Relaxed crystal structures

Sr3LaFe4O12 (R-3c), relaxed in r2SCAN+U:
{"group": "R-3c", "cell": {"a": 10.955, "c": 13.386}, "sites": [["La", "6a", 0, 0, 0.25], ["Sr", "18e", 0.4991, 0, 0.25], ["Fe", "6b", 0, 0, 0], ["Fe", "18d", 0.5, 0, 0], ["O", "18e", 0.2563, 0, 0.25], ["O", "18e", 0.7631, 0, 0.25], ["O", "36f", 0.2601, 0.5024, 0.2523]]}

SrLaFe2O6 (Cm), relaxed in r2SCAN+U:
{"group": "Cm", "cell": {"a": 9.56, "b": 5.444, "c": 5.498, "beta": 124.34}, "sites": [["Sr", "2a", 0, 0, 0], ["La", "2a", 0.4975, 0, 0.4919], ["Fe", "2a", 0.2488, 0, 0.7472], ["Fe", "2a", 0.7495, 0, 0.2481], ["O", "2a", 0.0064, 0, 0.5522], ["O", "2a", 0.4918, 0, 0.9238], ["O", "4b", 0.2195, 0.2592, 0.4654], ["O", "4b", 0.2789, 0.2505, 0.0373]]}

BaSr3Fe4O11 (Cmmm), relaxed in r2SCAN+U:
{"group": "Cmmm", "cell": {"a": 11.069, "b": 7.726, "c": 5.531}, "sites": [["Ba", "2c", 0.5, 0, 0.5], ["Sr", "2d", 0, 0, 0.5], ["Sr", "4g", 0.2572, 0, 0], ["Fe", "4i", 0, 0.7465, 0], ["Fe", "4f", 0.25, 0.25, 0.5], ["O", "2b", 0.5, 0, 0], ["O", "4h", 0.2622, 0, 0.5], ["O", "16r", 0.3802, 0.2762, 0.2352]]}

Sr2NdFe3O9 (P-3c1), relaxed in r2SCAN+U:
{"group": "P-3c1", "cell": {"a": 5.495, "c": 13.234}, "sites": [["Nd", "2a", 0, 0, 0.25], ["Sr", "4d", "1/3", "2/3", 0.9182], ["Fe", "2b", 0, 0, 0], ["Fe", "4d", "1/3", "2/3", 0.168], ["O", "6f", 0.5589, 0, 0.25], ["O", "12g", 0.8758, 0.6793, 0.9155]]}

SrLaFe2O6 (R-3), relaxed in r2SCAN+U:
{"group": "R-3", "cell": {"a": 5.528, "c": 26.723}, "sites": [["La", "6c", 0, 0, 0.124], ["Sr", "6c", 0, 0, 0.3738], ["Fe", "3a", 0, 0, 0], ["Fe", "6c", 0, 0, 0.2501], ["Fe", "3b", 0, 0, 0.5], ["O", "18f", 0.5579, 0.0076, 0.1256], ["O", "18f", 0.4706, 0.0103, 0.375]]}

SrLaFe2O6 (C2/m), relaxed in r2SCAN+U:
{"group": "C2/m", "cell": {"a": 9.529, "b": 5.489, "c": 9.55, "beta": 108.94}, "sites": [["Sr", "4i", 0.126, 0, 0.382], ["La", "4i", 0.3749, 0, 0.1317], ["Fe", "2a", 0, 0, 0], ["Fe", "2d", 0, 0.5, 0.5], ["Fe", "4i", 0.2477, 0, 0.7448], ["O", "4i", 0.0991, 0, 0.8561], ["O", "4i", 0.4019, 0, 0.6566], ["O", "8j", 0.1366, 0.25, 0.103], ["O", "8j", 0.1391, 0.2529, 0.6217]]}

SrLaFe2O6 (P321), relaxed in r2SCAN+U:
{"group": "P321", "cell": {"a": 5.523, "c": 13.409}, "sites": [["Sr", "1a", 0, 0, 0], ["Sr", "2d", "1/3", "2/3", 0.1619], ["La", "1b", 0, 0, 0.5], ["La", "2d", "1/3", "2/3", 0.6727], ["Fe", "2c", 0, 0, 0.2484], ["Fe", "2d", "1/3", "2/3", 0.9185], ["Fe", "2d", "1/3", "2/3", 0.4164], ["O", "3e", 0.5288, 0, 0], ["O", "3f", 0.444, 0, 0.5], ["O", "6g", 0.8896, 0.6748, 0.6648], ["O", "6g", 0.7981, 0.6601, 0.1692]]}
